Relaxed structures from a DFT study of these cases:
- N in place of one Rh atom in the top plane of the Rh(110) surface
- N in place of one Rh atom 1.2 Å below the Rh(110) surface
- N in place of one Rh atom 4.0 Å below the Rh(110) surface
- N in place of one Rh atom 5.2 Å below the Rh(110) surface

They can include metastable forms, forms that only their symmetry keeps from distorting, and reference structures, such as a clean host or a free molecule. Many lattices were held, and may come from another functional. Learned potentials proposed many of the starting structures, and made any amorphous part.

A slab (1 N and 47 Rh atoms), relaxed in rev-vdW-DF2 with the first 12 atoms held:
48
Lattice="8.0755 0 0 -2.6918 7.6136 0 0 0 22.9" pbc="T T F"
Rh 5.832 0.634 5.5
Rh 1.346 1.903 5.5
Rh 4.935 3.172 5.5
Rh 0.449 4.441 5.5
Rh 4.038 5.71 5.5
Rh -0.449 6.979 5.5
Rh 0 0 6.846
Rh 3.589 1.269 6.846
Rh -0.897 2.538 6.846
Rh 2.692 3.807 6.846
Rh -1.794 5.076 6.846
Rh 1.794 6.345 6.846
Rh 5.831 0.634 8.14
Rh 1.347 1.903 8.135
Rh 4.937 3.172 8.139
Rh 0.45 4.44 8.139
Rh 4.035 5.711 8.137
Rh -0.447 6.981 8.138
Rh 0.002 0.001 9.528
Rh 3.591 1.269 9.529
Rh 7.173 2.537 9.534
Rh 2.697 3.812 9.531
Rh 6.276 5.071 9.528
Rh 1.796 6.345 9.534
Rh 5.833 0.633 10.813
Rh 1.347 1.901 10.798
Rh 4.917 3.173 10.843
Rh 0.446 4.443 10.806
Rh 4.042 5.707 10.825
Rh -0.44 6.981 10.812
Rh 3.592 1.27 12.182
Rh -0.894 2.543 12.171
Rh 2.67 3.804 12.172
Rh -1.78 5.08 12.178
Rh 1.801 6.339 12.178
Rh -2.687 7.609 12.167
Rh 1.368 1.898 13.504
Rh 0.41 4.466 13.522
Rh -0.486 6.933 13.534
Rh 5.824 0.635 13.61
Rh 4.986 3.159 13.589
Rh 4.069 5.754 13.581
Rh 0.043 0.069 14.753
Rh 3.542 1.208 14.775
Rh -0.809 2.517 14.753
Rh 1.725 6.36 14.764
Rh 2.528 3.751 14.904
N 4.286 4.372 14.887

A slab (1 N and 47 Rh atoms), relaxed in rev-vdW-DF2 with the first 12 atoms held:
48
Lattice="8.0755 0 0 -2.6918 7.6136 0 0 0 22.9" pbc="T T F"
Rh 5.832 0.634 5.5
Rh 1.346 1.903 5.5
Rh 4.935 3.172 5.5
Rh 0.449 4.441 5.5
Rh 4.038 5.71 5.5
Rh -0.449 6.979 5.5
Rh 0 0 6.846
Rh 3.589 1.269 6.846
Rh -0.897 2.538 6.846
Rh 2.692 3.807 6.846
Rh -1.794 5.076 6.846
Rh 1.794 6.345 6.846
Rh 5.829 0.633 8.139
Rh 1.348 1.906 8.133
Rh 4.933 3.166 8.133
Rh 0.455 4.442 8.136
Rh 4.035 5.712 8.139
Rh -0.447 6.975 8.139
Rh 0.012 0 9.54
Rh 3.581 1.262 9.532
Rh 7.177 2.538 9.522
Rh 2.697 3.811 9.531
Rh 6.272 5.073 9.523
Rh 1.796 6.348 9.539
Rh 5.834 0.638 10.809
Rh 1.344 1.909 10.811
Rh 4.919 3.17 10.809
Rh 0.45 4.45 10.797
Rh 4.038 5.718 10.834
Rh -0.441 6.978 10.846
Rh 6.292 5.041 12.14
Rh 8.068 0.019 12.173
Rh 3.561 1.24 12.18
Rh 7.177 2.538 12.162
Rh 2.718 3.826 12.173
Rh 1.805 6.343 12.181
Rh 5.793 0.668 13.53
Rh 1.35 1.951 13.532
Rh 4.92 3.138 13.518
Rh 0.475 4.436 13.499
Rh 4.24 5.671 13.714
Rh -0.581 6.816 13.723
N -2.164 6.125 14.628
Rh -0.957 2.718 14.74
Rh 1.824 6.321 14.733
Rh 7.981 0.257 14.835
Rh 3.572 1.212 14.752
Rh 2.697 3.799 14.753

A slab (1 N and 47 Rh atoms), relaxed in rev-vdW-DF2 with the first 12 atoms held:
48
Lattice="8.0755 0 0 -2.6918 7.6136 0 0 0 22.9" pbc="T T F"
Rh 5.832 0.634 5.5
Rh 1.346 1.903 5.5
Rh 4.935 3.172 5.5
Rh 0.449 4.441 5.5
Rh 4.038 5.71 5.5
Rh -0.449 6.979 5.5
Rh 0 0 6.846
Rh 3.589 1.269 6.846
Rh -0.897 2.538 6.846
Rh 2.692 3.807 6.846
Rh -1.794 5.076 6.846
Rh 1.794 6.345 6.846
Rh 5.829 0.634 8.138
Rh 1.345 1.903 8.132
Rh 4.934 3.171 8.139
Rh 0.45 4.441 8.142
Rh 4.036 5.709 8.14
Rh -0.447 6.98 8.14
Rh 0.005 -0.001 9.528
Rh 3.588 1.268 9.521
Rh 7.176 2.54 9.536
Rh 2.692 3.812 9.53
Rh -1.793 5.074 9.536
Rh 1.791 6.344 9.537
Rh 5.832 0.634 10.809
Rh 1.346 1.9 10.802
Rh 4.927 3.181 10.819
Rh 0.444 4.442 10.815
Rh 4.039 5.706 10.809
Rh -0.438 6.99 10.835
Rh 3.603 1.282 12.147
Rh -0.894 2.538 12.182
Rh 2.687 3.801 12.174
Rh -1.788 5.08 12.208
Rh 1.793 6.346 12.186
Rh 5.366 7.593 12.16
Rh 5.813 0.648 13.547
Rh 1.329 1.945 13.537
Rh 4.928 3.189 13.538
Rh 4.086 5.705 13.531
Rh 0.434 4.437 13.583
Rh -0.452 6.892 13.557
Rh 7.989 0.019 14.811
Rh 3.611 1.279 14.831
Rh 7.099 2.583 14.754
Rh 2.727 3.858 14.761
Rh 1.864 6.323 14.768
N 1.771 0.584 14.933

A slab (1 N and 47 Rh atoms), relaxed in rev-vdW-DF2 with the first 12 atoms held:
48
Lattice="8.0755 0 0 -2.6918 7.6136 0 0 0 22.9" pbc="T T F"
Rh 5.832 0.634 5.5
Rh 1.346 1.903 5.5
Rh 4.935 3.172 5.5
Rh 0.449 4.441 5.5
Rh 4.038 5.71 5.5
Rh -0.449 6.979 5.5
Rh 0 0 6.846
Rh 3.589 1.269 6.846
Rh -0.897 2.538 6.846
Rh 2.692 3.807 6.846
Rh -1.794 5.076 6.846
Rh 1.794 6.345 6.846
Rh 5.832 0.635 8.138
Rh 1.35 1.906 8.144
Rh 4.934 3.172 8.136
Rh 0.445 4.439 8.145
Rh 4.038 5.71 8.138
Rh -0.45 6.98 8.137
Rh 0.005 0.004 9.526
Rh 3.584 1.268 9.542
Rh 7.171 2.539 9.536
Rh 2.701 3.808 9.536
Rh -1.787 5.073 9.537
Rh 1.793 6.342 9.526
Rh 5.836 0.634 10.801
Rh 1.353 1.911 10.82
Rh 0.443 4.434 10.82
Rh 4.042 5.709 10.799
Rh -0.447 6.976 10.819
Rh 4.931 3.168 10.864
Rh 0.056 0.012 12.165
Rh 3.599 1.293 12.201
Rh 7.173 2.541 12.18
Rh 2.688 3.808 12.19
Rh 6.247 5.046 12.197
Rh 1.751 6.337 12.163
Rh 4.016 5.772 13.441
Rh 5.883 0.606 13.463
Rh 1.383 1.903 13.598
Rh 0.375 4.455 13.582
Rh -0.434 6.97 13.57
Rh 3.901 1.571 14.745
Rh 7.211 2.399 14.719
Rh 5.904 4.579 14.748
Rh 1.801 6.426 14.731
Rh 5.408 7.496 14.745
Rh 2.748 3.93 14.782
N 4.518 3.337 15.104

A slab (1 N and 47 Rh atoms), relaxed in rev-vdW-DF2 with the first 12 atoms held:
48
Lattice="8.0755 0 0 -2.6918 7.6136 0 0 0 22.9" pbc="T T F"
Rh 5.832 0.634 5.5
Rh 1.346 1.903 5.5
Rh 4.935 3.172 5.5
Rh 0.449 4.441 5.5
Rh 4.038 5.71 5.5
Rh -0.449 6.979 5.5
Rh 0 0 6.846
Rh 3.589 1.269 6.846
Rh -0.897 2.538 6.846
Rh 2.692 3.807 6.846
Rh -1.794 5.076 6.846
Rh 1.794 6.345 6.846
Rh 5.831 0.635 8.135
Rh 1.349 1.905 8.147
Rh 4.935 3.172 8.134
Rh 0.445 4.44 8.147
Rh 4.039 5.71 8.135
Rh -0.449 6.979 8.138
Rh 0.004 0.006 9.526
Rh 3.58 1.273 9.543
Rh 7.168 2.537 9.537
Rh 2.702 3.808 9.537
Rh -1.786 5.072 9.543
Rh 1.791 6.338 9.526
Rh 5.825 0.632 10.789
Rh 1.348 1.915 10.827
Rh 0.447 4.429 10.827
Rh 4.045 5.712 10.788
Rh -0.449 6.979 10.822
Rh 4.935 3.172 10.864
Rh 0.068 0.029 12.173
Rh 3.596 1.285 12.19
Rh -0.895 2.546 12.198
Rh 2.69 3.799 12.198
Rh 6.274 5.06 12.191
Rh 1.727 6.315 12.173
Rh 5.855 0.559 13.399
Rh 4.015 5.785 13.398
Rh 1.39 1.926 13.638
Rh 0.404 4.419 13.636
Rh -0.448 6.98 13.646
Rh 3.892 1.449 14.739
Rh 6.821 2.485 14.735
Rh 3.053 3.857 14.735
Rh 5.976 4.892 14.74
Rh 1.843 6.349 14.738
Rh 5.336 7.607 14.738
N 4.936 3.173 15.038

A slab (1 N and 47 Rh atoms), relaxed in rev-vdW-DF2 with the first 12 atoms held:
48
Lattice="8.0755 0 0 -2.6918 7.6136 0 0 0 22.9" pbc="T T F"
Rh 5.832 0.634 5.5
Rh 1.346 1.903 5.5
Rh 4.935 3.172 5.5
Rh 0.449 4.441 5.5
Rh 4.038 5.71 5.5
Rh -0.449 6.979 5.5
Rh 0 0 6.846
Rh 3.589 1.269 6.846
Rh -0.897 2.538 6.846
Rh 2.692 3.807 6.846
Rh -1.794 5.076 6.846
Rh 1.794 6.345 6.846
Rh 5.83 0.646 8.129
Rh 1.35 1.909 8.131
Rh 4.933 3.175 8.138
Rh 0.449 4.441 8.133
Rh 4.038 5.704 8.146
Rh -0.454 6.974 8.138
Rh 3.596 1.306 9.512
Rh 7.15 2.565 9.511
Rh 6.245 5.031 9.55
Rh 1.799 6.352 9.536
Rh 5.377 7.612 9.535
Rh 2.746 3.794 9.551
Rh 5.843 0.611 10.782
Rh 1.34 1.917 10.788
Rh 0.44 4.457 10.781
Rh 4.05 5.668 10.817
Rh -0.448 6.983 10.797
Rh 3.52 1.277 12.145
Rh -0.849 2.592 12.148
Rh 2.689 3.823 12.162
Rh 6.266 5.088 12.16
Rh 1.791 6.315 12.178
Rh -2.668 7.597 12.174
N 5.393 1.873 12.299
Rh 1.345 1.905 13.546
Rh 0.44 4.44 13.53
Rh -0.438 6.971 13.543
Rh 4.909 3.242 13.648
Rh 4.04 5.71 13.564
Rh 5.846 0.582 13.704
Rh 0.044 0.015 14.785
Rh 3.508 1.235 14.814
Rh -0.829 2.555 14.82
Rh 2.661 3.783 14.782
Rh -1.744 5.076 14.78
Rh 1.757 6.327 14.793

A slab (1 N and 47 Rh atoms), relaxed in rev-vdW-DF2 with the first 12 atoms held:
48
Lattice="8.0755 0 0 -2.6918 7.6136 0 0 0 22.9" pbc="T T F"
Rh 5.832 0.634 5.5
Rh 1.346 1.903 5.5
Rh 4.935 3.172 5.5
Rh 0.449 4.441 5.5
Rh 4.038 5.71 5.5
Rh -0.449 6.979 5.5
Rh 0 0 6.846
Rh 3.589 1.269 6.846
Rh -0.897 2.538 6.846
Rh 2.692 3.807 6.846
Rh -1.794 5.076 6.846
Rh 1.794 6.345 6.846
Rh 1.353 1.907 8.145
Rh 4.959 3.107 8.126
Rh 0.445 4.443 8.142
Rh 4.025 5.743 8.119
Rh -0.454 6.984 8.142
Rh 5.834 0.632 8.171
N 4.494 4.422 9.547
Rh 0.005 0.04 9.558
Rh 3.599 1.269 9.57
Rh -0.896 2.534 9.572
Rh 2.642 3.757 9.582
Rh -1.726 5.068 9.582
Rh 1.758 6.371 9.561
Rh 5.813 0.692 10.835
Rh -0.46 6.99 10.845
Rh 1.352 1.897 10.859
Rh 0.453 4.439 10.855
Rh 4.021 5.753 10.926
Rh -0.002 0.016 12.202
Rh 3.608 1.311 12.184
Rh 7.138 2.56 12.186
Rh 2.689 3.796 12.238
Rh -1.785 5.068 12.233
Rh 1.783 6.358 12.201
Rh 4.93 3.189 13.524
Rh 5.823 0.656 13.565
Rh 1.333 1.915 13.596
Rh 0.444 4.452 13.605
Rh 4.037 5.713 13.606
Rh -0.448 7.001 13.588
Rh 8.053 0.015 14.795
Rh 3.57 1.284 14.777
Rh 7.163 2.553 14.781
Rh 2.695 3.817 14.808
Rh -1.782 5.093 14.799
Rh 1.8 6.37 14.79

A slab (1 N and 47 Rh atoms), relaxed in rev-vdW-DF2 with the first 12 atoms held:
48
Lattice="8.0755 0 0 -2.6918 7.6136 0 0 0 22.9" pbc="T T F"
Rh 5.832 0.634 5.5
Rh 1.346 1.903 5.5
Rh 4.935 3.172 5.5
Rh 0.449 4.441 5.5
Rh 4.038 5.71 5.5
Rh -0.449 6.979 5.5
Rh 0 0 6.846
Rh 3.589 1.269 6.846
Rh -0.897 2.538 6.846
Rh 2.692 3.807 6.846
Rh -1.794 5.076 6.846
Rh 1.794 6.345 6.846
Rh 5.834 0.639 8.139
Rh 1.369 1.929 8.144
Rh 4.904 3.179 8.144
Rh 0.458 4.42 8.11
Rh 4.041 5.686 8.112
Rh -0.453 6.982 8.138
Rh 8.07 -0.001 9.526
Rh 3.572 1.317 9.527
Rh -0.887 2.522 9.516
Rh -1.786 5.062 9.521
Rh 1.782 6.38 9.461
Rh 5.84 0.668 10.809
Rh 1.361 1.895 10.784
Rh 4.935 3.157 10.788
Rh 0.405 4.382 10.8
N 2.26 5.03 10.814
Rh 4.11 5.691 10.793
Rh -0.482 6.997 10.806
Rh 3.594 1.252 12.159
Rh -0.886 2.531 12.186
Rh 2.72 3.733 12.228
Rh 6.283 5.063 12.193
Rh 1.786 6.355 12.226
Rh 5.381 7.606 12.195
Rh 1.336 1.89 13.545
Rh 5.842 0.627 13.563
Rh 4.941 3.16 13.575
Rh 4.068 5.707 13.614
Rh -0.453 6.965 13.57
Rh 0.439 4.419 13.657
Rh 0.007 0.004 14.788
Rh 3.59 1.256 14.765
Rh 7.169 2.518 14.782
Rh 2.701 3.789 14.803
Rh -1.791 5.064 14.785
Rh 1.802 6.337 14.789

A slab (1 N and 47 Rh atoms), relaxed in rev-vdW-DF2 with the first 12 atoms held:
48
Lattice="8.0755 0 0 -2.6918 7.6136 0 0 0 22.9" pbc="T T F"
Rh 5.832 0.634 5.5
Rh 1.346 1.903 5.5
Rh 4.935 3.172 5.5
Rh 0.449 4.441 5.5
Rh 4.038 5.71 5.5
Rh -0.449 6.979 5.5
Rh 0 0 6.846
Rh 3.589 1.269 6.846
Rh -0.897 2.538 6.846
Rh 2.692 3.807 6.846
Rh -1.794 5.076 6.846
Rh 1.794 6.345 6.846
Rh 1.372 1.935 8.147
Rh 4.918 3.115 8.098
Rh 3.984 5.743 8.097
Rh -0.45 6.983 8.137
Rh 5.837 0.637 8.15
Rh 0.486 4.426 8.151
Rh 0.021 0.038 9.548
Rh 3.565 1.254 9.544
N 4.496 4.444 9.512
Rh -1.722 5.092 9.544
Rh 1.761 6.34 9.546
Rh -0.85 2.527 9.556
Rh 5.837 0.637 10.819
Rh 1.396 1.959 10.801
Rh 0.519 4.419 10.809
Rh -0.451 6.985 10.838
Rh 4.91 3.115 10.898
Rh 3.983 5.741 10.889
Rh 0.023 0.019 12.193
Rh 3.57 1.262 12.195
Rh -0.864 2.546 12.197
Rh 2.664 3.797 12.228
Rh -1.752 5.079 12.236
Rh 1.774 6.336 12.194
Rh 5.84 0.637 13.58
Rh 1.342 1.901 13.586
Rh 4.948 3.175 13.584
Rh 0.459 4.438 13.607
Rh 4.062 5.718 13.551
Rh -0.444 6.983 13.603
Rh 3.605 1.27 14.787
Rh 7.176 2.534 14.788
Rh 2.714 3.818 14.799
Rh 6.275 5.072 14.808
Rh 1.818 6.354 14.782
Rh 5.378 7.613 14.793
